Relaxed structures from a DFT study of these cases:
- an O vacancy with 2 N in place of 2 O beside it near the interface of amorphous Al2O3 on amorphous InGaZnO4
- an O vacancy near the interface of amorphous Al2O3 on amorphous InGaZnO4

They can include metastable forms and reference structures, such as a clean host or a free molecule. Learned potentials proposed many of the starting structures, and made any amorphous part.

A periodic cell (Al52Ga20In20N2O155Zn20, charge +2), relaxed in r2SCAN:
269
Lattice="11 0 0 0 11 0 0 0 25.6374" pbc="T T T"
O 7.625 9.447 0.193
O 0.285 9.896 0.328
Ga 8.384 3.875 0.412
In 2.669 3.949 0.472
O 5.706 7.167 0.623
Zn 3.557 0.5 0.702
Zn 7.041 0.2 0.787
O 9.078 5.431 1.144
In 0.058 6.124 1.133
In 3.606 7.509 1.095
O 1.42 7.722 1.125
In 9.432 9.051 1.093
O 5.901 3.161 1.228
Ga 5.721 5.276 1.151
O 3.869 5.389 1.354
O 3.097 2.181 1.605
O 9.166 2.726 1.616
Zn 0.079 2.888 1.632
O 3.381 9.752 1.567
O 0.442 0.975 1.755
Zn 1.521 9.618 1.915
O 1.038 4.468 2.115
O 5.843 0.238 2.366
O 9.715 7.561 2.546
O 8.82 10.608 2.466
Ga 5.864 2.062 2.628
O 6.454 5.539 2.898
Zn 8.531 5.854 3.025
Ga 10.405 0.301 3.119
O 4.373 7.687 3.093
Ga 2.888 2.016 3.416
Zn 8.907 2.848 3.537
O 0.437 9.73 3.517
In 4.357 9.858 3.478
O 1.139 6.705 3.658
O 7.235 2.03 3.849
O 4.638 2.652 3.908
Ga 1.407 4.861 3.936
Zn 5.054 4.665 4.011
Ga 10.822 7.96 3.977
O 2.946 0.324 4.063
In 7.467 10.904 4.233
O 1.645 2.989 4.306
O 9.408 4.528 4.269
Zn 2.954 7.103 4.298
In 6.098 7.312 4.327
O 10.131 1.445 4.526
O 6.106 9.372 4.475
O 3.26 5.164 4.556
O 8 6.873 5.014
Zn 1.678 10.193 5.027
O 3.029 8.83 5.127
Ga 5.707 2.387 5.561
Zn 0.127 2.942 5.622
O 6.206 4.187 5.572
O 8.846 10.086 5.595
O 0.88 4.897 5.848
O 10.726 8.092 5.762
O 6.605 0.878 5.993
In 8.342 4.958 5.984
O 5.079 6.796 6.122
In 2.803 4.056 6.372
O 4.108 2.322 6.586
In 9.835 0.541 6.665
Zn 0.339 6.506 6.731
In 8.753 8.234 6.654
O 0.911 10.75 6.717
O 9.712 2.658 7.036
In 3.938 8.289 6.953
Zn 2.712 0.913 7.119
O 1.492 2.55 7.156
O 4.164 10.388 7.338
Zn 5.671 5.361 7.359
O 9.464 6.247 7.387
O 1.82 7.639 7.582
In 6.385 10.826 7.736
O 7.454 4.45 7.818
O 7.034 8.803 7.788
Ga 0.857 9.247 7.828
O 3.985 4.515 8.051
O 8.446 0.426 8.305
O 10.145 8.899 8.421
In 8.068 2.575 8.524
O 6.034 1.922 8.606
Ga 4.354 2.71 8.55
In 0.254 3.071 8.759
Zn 8.566 5.529 9.029
O 3.289 1.177 9.117
O 4.206 8.31 9.089
O 5.922 6.105 9.23
Ga 3.849 10.201 9.23
O 1.933 9.741 9.322
O 10.961 1.084 9.353
Zn 2.221 7.564 9.555
In 6.322 8.138 9.635
O 9.497 3.849 9.674
O 5.649 10.444 9.86
Ga 9.989 7.91 10.001
Zn 1.618 0.514 10.084
O 1.618 3.897 10.095
O 8.311 7.086 10.195
In 9.362 0.19 10.293
Ga 4.66 5.295 10.259
O 4.488 3.428 10.403
O 0.461 6.899 10.361
Zn 6.011 1.387 10.515
O 7.933 1.737 10.6
O 3.16 6.369 10.754
Ga 2.852 3.011 11.234
O 9.789 9.369 11.153
In 1.171 5.324 11.631
O 2.146 1.393 11.701
In 9.203 2.983 11.686
O 3.339 9.402 11.746
Ga 4.186 7.54 11.895
O 5.845 8.537 11.902
O 5.429 5.974 11.957
Zn 7.558 6.357 11.967
O 5.18 1.277 12.224
Zn 4.97 10.386 12.209
O 10.015 0.936 12.327
O 8.277 4.665 12.431
O 0.075 3.368 12.483
O 2.766 4.203 12.642
Ga 0.748 1.363 12.892
Ga 9.793 9.016 12.945
O 8.274 7.906 13.125
Ga 2.219 9.169 13.22
Zn 4.385 4.903 13.312
O 3.182 7.419 13.411
O 0.491 8.297 13.379
O 0.242 5.607 13.511
Ga 6.015 2.048 13.613
O 7.879 2.269 13.739
Ga 6.651 8.567 13.653
O 1.403 10.787 13.801
O 5.922 3.862 13.853
Al 7.753 4.176 14.041
O 6.24 10.314 14.015
Al 10.96 3.97 14.206
O 9.532 10.069 14.431
Al 0.531 6.943 14.543
O 0.407 2.101 14.608
In 9.345 1.147 14.773
O 7.478 5.789 14.821
O 9.319 3.919 15.071
O 5.656 7.766 15.093
O 2.966 9.256 15.091
Al 3.534 7.544 15.209
O 4.111 5.769 15.26
O 5.352 1.544 15.351
O 10.115 7.267 15.547
Al 1.755 10.442 15.523
Al 6.167 0.01 15.626
Al 5.869 5.886 15.635
O 1.897 6.759 15.613
O 0.902 4.234 15.73
Al 9.787 9.027 15.82
O 3.179 3.384 15.867
Al 1.558 2.55 16.018
Al 2.482 5.081 16.009
Al 8.502 6.604 16.044
O 7.8 0.415 16.167
O 2.262 0.929 16.289
Al 4.779 2.919 16.313
O 8.175 8.48 16.288
O 5.866 4.306 16.433
O 0.319 9.705 16.443
O 9.991 1.893 16.806
Al 6.478 8.395 16.787
O 5.416 9.853 16.76
Al 9.353 3.634 16.885
O 6.719 6.646 17.062
O 3.87 7.65 17.268
N 8.832 5.437 17.521
O 7.842 2.93 17.674
Al 8.014 1.167 17.751
Al 4.085 9.304 17.78
O 2.567 10.058 17.793
O 1.506 2.53 17.92
O 2.301 5.223 17.851
Al 6.452 3.945 18.034
Al 2.351 0.877 18.118
O 5.11 2.715 18.087
Al 0.863 9.491 18.157
O 10.456 3.767 18.41
Al 2.759 6.821 18.382
Al 10.735 1.846 18.539
O 6.552 0.452 18.555
O 6.74 8.488 18.63
O 1.31 7.792 18.66
O 0.769 0.239 18.837
Al 7.471 6.83 18.774
Al 1.256 4.126 18.854
O 9.244 0.817 18.968
O 10.278 9.098 18.976
N 6.653 5.248 19.343
Al 5.373 1.56 19.413
Al 9.497 5.069 19.36
O 3.578 0.997 19.46
O 9.043 6.872 19.649
O 4.497 9.359 19.594
Al 6.386 9.974 19.624
Al 10.769 7.473 19.665
O 3.749 6.586 19.913
Al 9.418 10.334 19.868
O 0.182 5.57 19.953
O 0.384 2.153 20.246
O 2.258 3.921 20.321
O 6.376 2.584 20.53
O 8.677 4.203 20.639
O 7.894 9.983 20.563
Al 0.814 0.453 20.727
Al 4.618 7.926 20.735
O 5.574 0.267 20.795
Al 3.804 10.764 20.816
O 2.085 10.141 20.855
Al 6.656 4.31 20.96
Al 3.264 5.211 21.032
O 0.449 7.683 21.305
O 10.383 10.596 21.305
O 6.158 8.32 21.434
Al 1.363 2.89 21.574
O 4.788 4.482 21.576
Al 0.441 5.86 21.812
Al 1.716 8.738 21.911
Al 6.745 1.481 21.951
O 3.464 8.296 22.041
Al 7.418 9.347 22.137
O 2.14 5.811 22.201
O 1.17 1.153 22.311
O 8.379 2.163 22.427
Al 9.017 4.11 22.4
O 0.14 3.9 22.453
O 7.291 4.763 22.578
O 3.864 0.071 22.68
O 2.831 2.779 22.719
O 9.847 5.945 22.741
O 8.993 8.957 22.939
O 6.861 10.864 22.945
Al 4.398 3.489 23.014
Al 10.325 10.19 23.023
O 5.719 2.305 23.189
Al 2.561 1.092 23.335
O 0.829 9.275 23.38
O 4.998 6.312 23.595
Al 4.103 7.771 23.632
Al 9.292 7.331 23.686
Al 6.585 5.717 23.848
Al 5.273 10.764 23.766
Al 8.833 1.788 24.067
O 10.061 0.5 24.248
O 7.599 7.142 24.189
O 5.32 9.026 24.196
O 9.375 3.583 24.311
Al 0.182 3.865 24.27
O 2.782 7.991 24.721
O 4.285 3.529 24.779
O 2.182 0.478 24.907
Al 1.062 8.46 25.048
Al 5.788 2.505 25.119
O 1.061 5.099 25.118
O 10.361 7.634 25.073
Al 6.571 8.216 25.203
O 5.192 0.724 25.253
O 7.549 1.837 25.267
O 0.649 2.517 25.283
O 6.812 4.671 25.277
Al 0.52 0.703 25.551

A periodic cell (Al52Ga20In20N2O155Zn20, charge +2, net moment 2 μB), relaxed in r2SCAN:
269
Lattice="11 0 0 0 11 0 0 0 25.6374" pbc="T T T"
O 7.649 9.46 0.188
O 0.28 9.872 0.296
Ga 8.334 3.779 0.363
In 2.633 3.924 0.488
O 5.726 7.163 0.594
Zn 3.591 0.485 0.733
Zn 7.094 0.2 0.851
Ga 5.726 5.278 1.132
O 9.051 5.347 1.077
In 0.021 6.106 1.086
In 3.615 7.502 1.095
O 1.423 7.689 1.098
In 9.451 9.035 1.06
O 5.895 3.157 1.216
O 3.873 5.375 1.306
O 3.104 2.171 1.627
O 9.126 2.679 1.617
Zn 0.032 2.889 1.627
O 3.368 9.742 1.602
O 0.401 0.97 1.745
Zn 1.498 9.594 1.889
O 1.011 4.466 2.093
O 5.822 0.236 2.387
O 8.771 10.602 2.437
O 9.69 7.516 2.509
Ga 5.816 2.064 2.624
O 6.446 5.542 2.876
Zn 8.503 5.808 2.954
Ga 10.358 0.292 3.099
O 4.361 7.669 3.099
Ga 2.855 2.01 3.434
Zn 8.875 2.848 3.539
O 0.388 9.711 3.484
In 4.306 9.853 3.516
O 1.115 6.703 3.658
O 7.194 2.04 3.843
O 4.606 2.657 3.911
Ga 1.374 4.861 3.927
Zn 5.032 4.676 3.995
Ga 10.775 7.936 3.962
O 2.899 0.33 4.112
O 9.377 4.541 4.246
In 7.417 10.91 4.232
O 1.587 2.991 4.278
Zn 2.931 7.094 4.303
In 6.083 7.321 4.334
O 10.093 1.434 4.511
O 3.232 5.153 4.542
O 6.054 9.384 4.513
O 7.976 6.904 5.024
Zn 1.604 10.167 5.025
O 2.984 8.827 5.125
Ga 5.709 2.415 5.549
O 6.197 4.214 5.537
Zn 0.116 2.938 5.623
O 8.807 10.078 5.571
O 10.698 8.103 5.75
O 0.862 4.906 5.853
O 6.616 0.913 6.011
In 8.313 4.988 5.966
O 5.042 6.811 6.121
In 2.787 4.077 6.382
In 9.791 0.544 6.624
O 4.111 2.348 6.583
Zn 0.316 6.521 6.73
In 8.727 8.246 6.663
O 0.864 10.753 6.724
O 9.705 2.653 7.023
In 3.912 8.311 6.954
Zn 2.717 0.928 7.088
O 1.481 2.544 7.142
O 4.149 10.411 7.328
Zn 5.654 5.396 7.368
O 9.438 6.272 7.385
O 1.789 7.661 7.594
In 6.37 10.849 7.748
O 7.424 4.466 7.796
O 7.019 8.827 7.809
Ga 0.829 9.266 7.855
O 3.979 4.538 8.044
O 8.44 0.436 8.295
In 8.051 2.589 8.502
Ga 4.356 2.735 8.544
O 10.121 8.939 8.477
O 6.029 1.933 8.631
In 0.236 3.087 8.748
Zn 8.514 5.566 9.02
O 3.279 1.202 9.105
O 4.192 8.344 9.084
Ga 3.845 10.237 9.226
O 5.921 6.132 9.255
O 1.928 9.764 9.331
O 10.914 1.143 9.461
O 9.455 3.873 9.621
Zn 2.218 7.589 9.564
In 6.3 8.171 9.66
O 5.633 10.476 9.877
O 1.642 3.926 10.02
Zn 1.602 0.535 10.054
Ga 9.97 7.946 10.061
O 8.298 7.112 10.219
In 9.318 0.164 10.285
Ga 4.657 5.315 10.28
O 4.492 3.445 10.393
O 0.454 6.946 10.39
Zn 5.992 1.42 10.561
O 7.934 1.714 10.605
O 3.162 6.403 10.758
Ga 2.832 3.019 11.185
O 9.759 9.4 11.243
In 9.18 3.021 11.626
In 1.153 5.34 11.604
O 2.133 1.4 11.669
O 3.347 9.407 11.818
Ga 4.183 7.565 11.923
O 5.847 8.549 11.923
O 5.398 5.971 11.99
Zn 7.502 6.379 11.977
O 5.126 1.34 12.265
O 10.998 3.573 12.323
Zn 4.97 10.423 12.296
O 8.134 4.638 12.377
O 10.004 1.025 12.503
O 2.736 4.19 12.592
Ga 0.816 1.286 12.914
Ga 9.755 9.001 13.046
O 8.245 7.866 13.19
Zn 4.263 4.981 13.322
Ga 2.218 9.127 13.273
O 3.178 7.367 13.443
O 0.471 8.293 13.427
O 0.451 5.614 13.616
Ga 5.872 2.123 13.708
O 7.724 2.276 13.703
Ga 6.62 8.561 13.712
O 1.399 10.755 13.826
Al 7.787 4.105 14.011
O 6.286 10.333 14.042
Al 0.029 3.974 14.102
O 5.829 3.976 14.12
O 0.645 2.293 14.435
O 9.469 10.057 14.538
Al 0.559 6.98 14.636
In 9.31 1.206 14.685
O 9.388 3.772 14.913
O 7.499 5.616 14.908
O 5.59 7.755 15.066
O 2.977 9.236 15.119
Al 3.615 7.512 15.232
O 4.059 5.688 15.3
O 5.267 1.49 15.366
Al 5.79 5.376 15.569
O 10.096 7.258 15.583
Al 1.761 10.438 15.551
Al 6.222 0.016 15.669
O 1.92 6.773 15.712
O 2.989 3.372 15.853
Al 9.739 9.001 15.936
O 0.644 4.268 15.975
Al 8.477 6.56 16.048
Al 1.343 2.487 16.121
Al 2.393 5.054 16.071
O 7.831 0.615 16.197
O 2.132 0.925 16.34
O 8.082 8.347 16.315
Al 4.517 2.72 16.44
O 0.359 9.647 16.434
O 10.457 1.98 16.689
Al 9.874 3.746 16.734
O 5.645 4.036 16.832
Al 6.359 8.117 16.798
O 5.543 9.815 16.811
O 6.521 6.334 16.999
O 3.957 7.681 17.271
N 8.943 5.351 17.448
O 8.042 3.2 17.533
Al 7.945 1.436 17.768
Al 7.002 4.719 17.81
Al 4.143 9.344 17.751
O 4.252 1.832 17.923
O 2.348 5.258 17.897
O 2.668 10.139 17.851
O 1.601 2.575 18.081
Al 0.942 9.555 18.142
Al 2.585 1.011 18.176
Al 2.809 6.871 18.354
O 10.536 3.69 18.54
O 6.531 0.667 18.556
Al 10.879 1.847 18.597
O 6.693 8.438 18.616
O 1.37 7.846 18.671
O 9.27 0.938 18.837
O 10.25 9.113 18.794
O 0.809 0.232 18.863
Al 1.295 4.196 18.886
Al 9.526 5.028 19.3
Al 6.407 10.098 19.433
Al 5.103 1.514 19.464
N 6.659 5.441 19.559
O 9.069 6.861 19.57
Al 10.766 7.53 19.561
O 4.582 9.363 19.579
Al 7.37 7.202 19.691
Al 9.47 10.412 19.698
O 0.189 5.62 19.874
O 3.82 6.624 19.903
O 3.324 0.973 19.96
O 0.489 2.036 20.413
O 2.233 4.11 20.422
O 7.918 9.975 20.383
O 6.11 2.621 20.497
O 8.656 4.248 20.592
Al 0.943 0.299 20.733
Al 4.778 7.921 20.666
O 5.583 0.198 20.772
O 2.071 9.853 20.875
Al 6.319 4.315 20.989
Al 3.763 10.556 20.968
Al 3.204 5.421 21.105
O 0.19 7.728 21.245
O 6.521 7.991 21.204
O 10.362 10.566 21.159
Al 1.41 2.968 21.53
O 4.579 4.472 21.695
Al 0.296 5.92 21.734
Al 6.668 1.447 21.854
Al 1.749 8.357 21.881
O 3.736 8.398 21.997
Al 7.596 9.391 22.03
O 2.044 6.369 22.056
O 8.277 2.171 22.338
O 0.352 4.061 22.445
Al 8.825 4.138 22.354
O 1.013 0.629 22.526
O 7.127 4.732 22.532
O 2.715 2.524 22.669
O 9.729 5.924 22.692
O 3.884 10.977 22.775
O 9.089 8.999 22.893
Al 10.602 10.306 22.907
O 6.901 10.83 22.854
Al 4.266 3.285 22.993
O 5.641 2.179 23.151
O 0.883 9.061 23.341
Al 2.479 0.864 23.376
O 4.995 6.38 23.541
Al 9.308 7.376 23.643
Al 4.18 7.871 23.649
Al 6.546 5.736 23.837
Al 5.357 10.802 23.782
Al 8.811 1.758 23.963
O 10.029 0.49 24.242
O 9.367 3.567 24.165
Al 0.167 3.884 24.233
O 7.614 7.136 24.16
O 5.416 9.062 24.19
O 4.204 3.438 24.737
O 2.849 8.021 24.733
O 2.171 0.455 25.013
Al 1.08 8.415 25.025
Al 5.771 2.509 25.116
O 1.07 5.103 25.087
O 10.351 7.587 25.075
O 7.561 1.907 25.213
O 6.758 4.638 25.226
Al 6.623 8.217 25.197
O 5.256 0.714 25.298
O 0.611 2.53 25.267
Al 0.473 0.706 25.554

A periodic cell (Al52Ga20In20N2O155Zn20), relaxed in r2SCAN:
269
Lattice="11 0 0 0 11 0 0 0 25.6374" pbc="T T T"
O 7.636 9.431 0.218
Ga 8.346 3.764 0.338
O 0.305 9.87 0.312
In 2.62 3.92 0.486
O 5.759 7.14 0.647
Zn 3.581 0.487 0.73
Zn 7.005 0.176 0.76
Ga 5.733 5.251 1.126
O 9.042 5.332 1.082
In 0.012 6.106 1.096
In 3.635 7.481 1.088
O 1.438 7.675 1.11
In 9.459 9.039 1.071
O 5.882 3.144 1.21
O 3.879 5.357 1.31
O 3.095 2.17 1.623
O 9.127 2.666 1.602
Zn 0.031 2.882 1.606
O 3.401 9.729 1.587
O 0.415 0.972 1.748
Zn 1.533 9.576 1.882
O 0.996 4.456 2.115
O 5.837 0.227 2.361
O 9.715 7.495 2.518
O 8.841 10.551 2.502
Ga 5.872 2.047 2.619
O 6.461 5.502 2.882
Zn 8.518 5.78 2.966
Ga 10.419 0.274 3.124
O 4.389 7.656 3.093
Ga 2.89 1.995 3.427
Zn 8.915 2.818 3.529
O 0.449 9.691 3.495
In 4.369 9.839 3.489
O 1.162 6.7 3.664
O 7.242 2.002 3.839
O 4.645 2.631 3.9
Ga 1.402 4.854 3.923
Zn 5.064 4.643 4.01
Ga 10.814 7.922 3.956
O 2.947 0.305 4.076
O 1.653 2.983 4.306
O 9.391 4.511 4.252
Zn 2.975 7.083 4.31
In 6.11 7.289 4.325
In 7.494 10.886 4.253
O 10.141 1.426 4.525
O 3.264 5.141 4.533
O 6.13 9.35 4.459
O 7.995 6.863 5.038
Zn 1.676 10.146 5.016
O 3.055 8.813 5.13
Ga 5.699 2.369 5.559
Zn 0.112 2.929 5.605
O 6.218 4.159 5.557
O 8.861 10.098 5.643
O 10.712 8.07 5.74
O 0.87 4.891 5.831
O 6.567 0.842 5.979
In 8.339 4.943 5.987
O 5.071 6.786 6.116
In 2.788 4.026 6.343
O 4.093 2.296 6.566
In 9.871 0.54 6.731
Zn 0.338 6.501 6.729
In 8.753 8.227 6.668
O 0.932 10.715 6.708
O 9.676 2.675 7.009
In 3.951 8.284 6.971
Zn 2.712 0.893 7.111
O 1.466 2.531 7.132
Zn 5.657 5.372 7.383
O 9.47 6.235 7.39
O 4.153 10.376 7.357
O 1.819 7.634 7.586
In 6.372 10.818 7.747
O 7.435 4.467 7.822
O 7.028 8.788 7.805
Ga 0.865 9.241 7.858
O 3.971 4.503 7.997
O 8.416 0.429 8.3
O 10.148 8.901 8.44
In 8.039 2.585 8.525
Ga 4.346 2.72 8.538
O 6.015 1.92 8.603
In 0.233 3.082 8.74
Zn 8.56 5.536 9.039
O 3.281 1.186 9.101
O 4.204 8.312 9.099
O 10.937 1.038 9.183
O 5.91 6.116 9.255
O 1.929 9.744 9.346
Ga 3.846 10.2 9.268
Zn 2.231 7.539 9.561
O 9.478 3.841 9.659
In 6.322 8.149 9.676
O 5.655 10.449 9.851
Zn 1.58 0.549 10.025
O 1.611 3.926 10.037
Ga 9.983 7.928 10.043
O 8.313 7.085 10.212
In 9.367 0.195 10.266
Ga 4.69 5.311 10.334
O 4.484 3.445 10.382
O 0.458 6.907 10.357
Zn 5.997 1.374 10.541
O 7.913 1.737 10.577
O 3.178 6.387 10.771
Ga 2.833 3.04 11.188
O 9.751 9.382 11.185
O 2.118 1.424 11.629
In 1.123 5.322 11.637
In 9.162 2.977 11.697
O 3.373 9.441 11.767
Ga 4.2 7.562 11.926
O 5.861 8.541 11.929
O 5.424 5.968 12.009
Zn 7.569 6.393 12.026
O 10.075 0.976 12.168
O 5.184 1.308 12.264
Zn 4.986 10.405 12.348
O 0.029 3.49 12.404
O 8.206 4.657 12.421
O 2.75 4.212 12.597
Ga 0.76 1.351 12.858
Ga 9.771 9.071 13.006
O 8.267 7.93 13.153
Ga 2.218 9.175 13.227
Zn 4.335 4.9 13.349
O 3.164 7.434 13.411
O 0.476 8.335 13.378
O 0.26 5.654 13.542
Ga 5.987 2.075 13.693
O 7.861 2.248 13.693
Ga 6.642 8.548 13.742
O 1.41 10.812 13.76
O 5.905 3.906 14.011
Al 7.77 4.162 14.06
O 6.272 10.322 14.062
Al 10.946 4.003 14.176
O 0.396 2.169 14.482
O 9.493 10.148 14.486
Al 0.515 6.999 14.581
In 9.354 1.269 14.905
O 7.481 5.723 14.896
O 9.316 3.827 15.024
O 5.584 7.744 15.066
O 2.963 9.292 15.079
O 4.07 5.725 15.235
Al 3.575 7.557 15.211
O 5.347 1.524 15.377
O 10.089 7.327 15.546
Al 1.745 10.498 15.497
Al 5.809 5.638 15.636
O 1.907 6.782 15.61
Al 6.22 0.012 15.691
O 3.051 3.37 15.82
O 0.779 4.283 15.785
Al 9.734 9.057 15.885
Al 2.43 5.062 15.991
Al 1.317 2.548 16.121
Al 8.511 6.575 16.158
O 7.829 0.534 16.271
O 2.09 0.976 16.311
O 8.095 8.434 16.281
Al 4.604 2.81 16.424
O 0.342 9.726 16.391
O 10.353 2.044 16.754
O 5.689 4.177 16.752
O 5.508 9.815 16.804
Al 9.491 3.73 16.918
Al 6.432 8.217 16.86
O 6.534 6.477 17.04
O 3.868 7.708 17.234
N 8.857 5.396 17.506
O 7.883 3.072 17.647
O 2.305 5.288 17.817
Al 4.113 9.349 17.758
O 2.664 10.195 17.822
Al 7.879 1.358 17.853
O 4.267 1.919 17.908
Al 7.003 4.807 17.894
Al 2.584 1.068 18.14
O 1.567 2.616 18.056
Al 0.913 9.61 18.101
Al 2.727 6.897 18.319
O 10.5 3.726 18.534
O 6.458 0.605 18.597
Al 10.841 1.888 18.632
O 1.321 7.912 18.613
O 6.742 8.498 18.662
Al 1.23 4.27 18.827
O 10.214 9.153 18.757
O 0.8 0.262 18.857
O 9.248 0.93 18.889
Al 9.491 5.144 19.292
Al 5.085 1.536 19.459
Al 10.728 7.579 19.548
Al 6.383 10.075 19.525
N 6.517 5.509 19.574
O 4.563 9.354 19.586
Al 7.322 7.133 19.709
Al 9.442 10.402 19.721
O 0.224 5.708 19.796
O 9.046 6.947 19.768
O 3.331 0.976 19.923
O 3.66 6.677 19.887
O 0.482 2.017 20.435
O 2.191 4.124 20.363
O 6.061 2.645 20.523
O 7.901 10.048 20.459
Al 4.763 7.867 20.633
Al 0.93 0.286 20.732
O 9.016 4.223 20.669
O 5.55 0.211 20.82
Al 6.201 4.398 20.923
O 2.081 9.855 20.887
Al 3.759 10.561 20.948
Al 3.124 5.441 21.069
O 0.195 7.758 21.229
O 6.478 8.055 21.24
O 10.368 10.528 21.163
Al 1.405 2.998 21.496
O 4.494 4.519 21.718
Al 0.242 5.929 21.697
Al 6.629 1.462 21.865
Al 1.754 8.332 21.875
O 3.732 8.338 22.001
O 1.996 6.361 22.076
Al 7.577 9.388 22.062
Al 8.803 4.077 22.334
O 8.247 2.141 22.355
O 0.99 0.583 22.546
O 0.42 4.076 22.472
O 7.114 4.714 22.471
O 2.711 2.49 22.622
O 9.778 5.937 22.783
O 3.862 10.944 22.781
O 9.079 9.01 22.935
Al 10.605 10.279 22.909
O 6.878 10.829 22.9
Al 4.229 3.301 22.985
O 5.618 2.212 23.167
Al 2.465 0.852 23.36
O 0.88 9.026 23.356
O 5.017 6.357 23.63
Al 4.18 7.837 23.644
Al 9.321 7.385 23.669
Al 6.578 5.705 23.802
Al 5.327 10.762 23.782
Al 8.798 1.724 23.965
O 9.364 3.537 24.165
Al 0.164 3.903 24.221
O 7.624 7.112 24.174
O 5.402 9.034 24.224
O 10.026 0.471 24.266
O 4.166 3.431 24.736
O 2.857 7.999 24.745
O 2.173 0.466 25.009
Al 1.088 8.402 25.034
Al 5.757 2.519 25.088
O 1.056 5.105 25.121
O 10.338 7.606 25.127
O 7.546 1.883 25.213
O 6.76 4.596 25.199
Al 6.621 8.177 25.206
O 5.238 0.708 25.284
O 0.612 2.539 25.266
Al 0.475 0.705 25.549
